Relaxed surfaces of NiZnCo2Ga2 (P-3m1)

Miller indices refer to the conventional cell with roughly a = 4.0 Å, c = 5.0 Å. A slab's termination, or an adsorbate's site, needn't be the most stable one. Unless it was free, the lattice is the bulk crystal's, which may come from another functional.

A (11-20) slab (24 Co, 24 Ga, 12 Ni and 12 Zn atoms), relaxed in r2SCAN:
72
Lattice="6.9677 0 0 -0.222 9.9178 0 0 0 24.235" pbc="T T F"
Ga 4.707 0.928 6.884
Zn -0.055 2.479 6.925
Ga 2.15 4.031 6.884
Ga 4.596 5.887 6.884
Zn -0.166 7.438 6.925
Ga 2.039 8.989 6.884
Co 2.343 1.528 7.009
Co 4.514 3.431 7.009
Co 2.232 6.486 7.009
Co 4.403 8.39 7.009
Ni 0 0 7.15
Ni -0.111 4.959 7.15
Zn 3.428 2.479 9.036
Zn 3.317 7.438 9.036
Ni 3.484 0 9.089
Ga 1.163 0.872 9.061
Co 5.786 1.622 9.058
Co 1.071 3.337 9.058
Ga 5.693 4.087 9.061
Ni 3.373 4.959 9.089
Ga 1.052 5.831 9.061
Co 5.675 6.58 9.058
Co 0.96 8.296 9.058
Ga 5.582 9.046 9.061
Ni 0 0 11.107
Ga 4.63 0.892 11.097
Co 2.289 1.6 11.089
Zn -0.055 2.479 11.11
Co 4.568 3.358 11.089
Ga 2.227 4.067 11.097
Ni -0.111 4.959 11.107
Ga 4.519 5.851 11.097
Co 2.178 6.559 11.089
Zn -0.166 7.438 11.11
Co 4.457 8.317 11.089
Ga 2.116 9.026 11.097
Ni 3.484 0 13.128
Ga 1.146 0.892 13.138
Co 5.772 1.6 13.146
Zn 3.428 2.479 13.125
Co 1.084 3.358 13.146
Ga 5.711 4.067 13.138
Ni 3.373 4.959 13.128
Ga 1.035 5.851 13.138
Co 5.661 6.559 13.146
Zn 3.317 7.438 13.125
Co 0.973 8.317 13.146
Ga 5.6 9.026 13.138
Ni 0 0 15.146
Ni -0.111 4.959 15.146
Ga 4.647 0.872 15.174
Co 2.302 1.622 15.177
Zn -0.055 2.479 15.199
Co 4.555 3.337 15.177
Ga 2.21 4.087 15.174
Ga 4.536 5.831 15.174
Co 2.191 6.58 15.177
Zn -0.166 7.438 15.199
Co 4.444 8.296 15.177
Ga 2.099 9.046 15.174
Ni 3.484 0 17.085
Ni 3.373 4.959 17.085
Co 5.827 1.528 17.226
Co 1.03 3.431 17.226
Co 5.716 6.486 17.226
Co 0.919 8.39 17.226
Zn 3.428 2.479 17.31
Zn 3.317 7.438 17.31
Ga 1.223 0.928 17.351
Ga 5.634 4.031 17.351
Ga 1.112 5.887 17.351
Ga 5.523 8.989 17.351

A (10-12) slab (24 Co, 24 Ga, 12 Ni and 12 Zn atoms), relaxed in r2SCAN:
72
Lattice="8.0774 0 0 -0.0006 8.6647 0 0 0 24.2103" pbc="T T F"
Ga 2.069 1.454 6.884
Ga 6.108 1.454 6.884
Zn 2.075 4.311 6.928
Zn 6.114 4.311 6.928
Ga 2.076 7.237 6.973
Ga 6.114 7.237 6.973
Ni 0.053 0.045 7.136
Ni 4.092 0.045 7.136
Co 0.052 5.826 7.11
Co 4.09 5.826 7.11
Co 0.048 2.807 7.162
Co 4.086 2.807 7.162
Co 2.066 0.033 9.042
Co 6.105 0.033 9.042
Ga 0.059 4.353 9.03
Ga 4.097 4.353 9.03
Ni 2.073 2.887 9.077
Ni 6.112 2.887 9.077
Co 2.073 5.743 9.097
Co 6.112 5.743 9.097
Zn 0.057 7.248 9.099
Zn 4.096 7.248 9.099
Ga 0.055 1.391 9.164
Ga 4.094 1.391 9.164
Ga 2.114 7.26 11.035
Ga 6.153 7.26 11.035
Zn 2.112 1.445 11.101
Zn 6.151 1.445 11.101
Co 0.082 2.928 11.054
Co 4.121 2.928 11.054
Ga 2.109 4.3 11.133
Ga 6.148 4.3 11.133
Ni 0.093 5.781 11.086
Ni 4.132 5.781 11.086
Co 0.098 8.63 11.167
Co 4.137 8.63 11.167
Co 2.159 5.822 13.043
Co 6.198 5.822 13.043
Ni 2.164 0.006 13.125
Ni 6.203 0.006 13.125
Ga 0.149 1.487 13.077
Ga 4.187 1.487 13.077
Zn 0.146 4.342 13.109
Zn 4.185 4.342 13.109
Co 2.175 2.859 13.157
Co 6.214 2.859 13.157
Ga 0.143 7.192 13.175
Ga 4.181 7.192 13.175
Ga 2.202 4.397 15.047
Ga 6.241 4.397 15.047
Co 0.185 0.044 15.114
Co 4.223 0.044 15.114
Ni 0.184 2.9 15.133
Ni 4.223 2.9 15.133
Zn 2.2 7.204 15.111
Zn 6.239 7.204 15.111
Ga 2.199 1.435 15.18
Ga 6.238 1.435 15.18
Co 0.192 5.754 15.168
Co 4.231 5.754 15.168
Co 2.21 2.98 17.048
Co 6.249 2.98 17.048
Ni 2.205 5.742 17.074
Ni 6.243 5.742 17.074
Co 2.206 8.626 17.1
Co 6.244 8.626 17.1
Ga 0.181 7.214 17.238
Ga 4.22 7.214 17.238
Zn 0.183 1.476 17.283
Zn 4.222 1.476 17.283
Ga 0.189 4.333 17.326
Ga 4.228 4.333 17.326

A (10-13) slab (32 Co, 32 Ga, 16 Ni and 16 Zn atoms, net moment 1.9 μB), relaxed in r2SCAN:
96
Lattice="8.172 0 0 2.043 11.4681 0 0 0 26.0715" pbc="T T F"
Ni 8.172 8.494 7.241
Ga 2.052 9.702 7.283
Ga 6.13 9.716 7.277
Zn 8.177 1.12 7.646
Co 8.185 11.134 7.572
Co 4.09 11.151 7.598
Zn 4.094 1.118 7.655
Co 2.052 2.474 8.117
Co 6.13 2.466 8.137
Ga 4.091 3.82 8.108
Ga 8.174 3.807 8.106
Ni 2.058 5.137 8.577
Ni 6.118 5.137 8.581
Ga 8.175 6.516 8.605
Ga 4.085 6.562 8.717
Co 1.985 7.885 8.94
Co 6.189 7.884 8.933
Zn 4.084 9.228 9.133
Zn 8.171 9.375 9.389
Co 2.083 10.776 9.566
Co 6.077 10.775 9.564
Ga 2.041 0.7 9.784
Ga 6.124 0.661 9.771
Ni 8.166 2.048 10.039
Ni 4.089 2.053 10.054
Ga 2.041 3.47 10.355
Ga 6.13 3.467 10.364
Co 4.087 4.803 10.498
Co 8.17 4.824 10.453
Zn 2.041 6.207 10.775
Zn 6.13 6.208 10.777
Co 4.085 7.602 11.035
Co 8.171 7.595 11.081
Ga 2.047 8.936 11.181
Ga 6.124 8.937 11.182
Ni 4.086 10.343 11.481
Ni 8.172 10.383 11.57
Ga 4.079 0.32 11.829
Ga 8.178 0.325 11.831
Co 2.046 1.678 12.01
Co 6.126 1.665 12.008
Zn 4.088 3.082 12.308
Zn 8.17 3.08 12.265
Co 2.046 4.489 12.618
Co 6.126 4.489 12.622
Ga 4.086 5.829 12.744
Ga 8.172 5.814 12.732
Ni 2.043 7.23 13.035
Ni 6.129 7.23 13.036
Ga 4.086 8.63 13.328
Ga 8.172 8.645 13.339
Co 2.046 9.97 13.45
Co 6.126 9.97 13.454
Zn 4.084 11.377 13.764
Zn 8.173 11.38 13.807
Co 4.083 1.314 14.061
Co 8.175 1.326 14.063
Ga 2.05 2.671 14.242
Ga 6.123 2.667 14.241
Ni 8.171 4.076 14.502
Ni 4.086 4.116 14.59
Ga 2.048 5.523 14.889
Ga 6.125 5.523 14.89
Co 4.087 6.858 15.036
Co 8.173 6.864 14.991
Zn 2.042 8.251 15.295
Zn 6.131 8.253 15.296
Co 8.174 9.635 15.619
Co 4.085 9.657 15.573
Ga 2.042 10.992 15.708
Ga 6.131 10.99 15.717
Ni 2.04 0.938 16.018
Ni 6.135 0.943 16.033
Ga 4.088 2.291 16.287
Ga 8.177 2.33 16.3
Co 2.095 3.684 16.507
Co 6.089 3.684 16.505
Zn 8.173 5.085 16.683
Zn 4.088 5.231 16.938
Co 1.983 6.575 17.138
Co 6.187 6.574 17.132
Ga 4.087 7.897 17.355
Ga 8.169 7.944 17.466
Ni 2.054 9.322 17.49
Ni 6.114 9.323 17.495
Co 8.171 0.525 17.935
Co 4.077 0.517 17.954
Ga 4.081 10.639 17.963
Ga 8.17 10.653 17.966
Zn 2.035 1.874 18.417
Zn 6.124 1.871 18.425
Co 4.082 3.309 18.474
Co 8.159 3.325 18.5
Ga 2.042 4.743 18.794
Ga 6.12 4.757 18.788
Ni 8.172 5.965 18.83

A (0001) slab (12 Co, 12 Ga, 6 Ni and 6 Zn atoms), relaxed in r2SCAN:
36
Lattice="4.086 0 0 0 6.9677 0 0 0 28.8966" pbc="T T F"
Ni 2.043 3.463 7.29
Ga 0 4.682 7.749
Ga 2.043 1.132 7.876
Co 0 2.379 8.598
Co 2.043 5.731 8.629
Zn 0 6.932 9.343
Zn 2.043 3.425 9.611
Co 2.043 1.046 10.367
Co 0 4.615 10.394
Ga 0 2.234 11.062
Ga 2.043 5.714 11.082
Ni 0 6.868 11.944
Ni 2.043 3.374 12.01
Ga 2.043 1.032 12.86
Ga 0 4.528 12.869
Co 0 2.182 13.553
Co 2.043 5.672 13.566
Zn 2.043 3.317 14.449
Zn 0 6.801 14.448
Co 2.043 0.962 15.331
Co 0 4.453 15.344
Ga 0 2.107 16.028
Ga 2.043 5.603 16.037
Ni 2.043 3.261 16.887
Ni 0 6.734 16.953
Ga 2.043 0.92 17.815
Ga 0 4.401 17.835
Co 0 2.019 18.502
Co 2.043 5.588 18.53
Zn 2.043 3.21 19.286
Zn 0 6.67 19.554
Co 2.043 0.903 20.268
Co 0 4.255 20.299
Ga 2.043 5.504 21.021
Ga 0 1.952 21.147
Ni 2.043 3.172 21.606
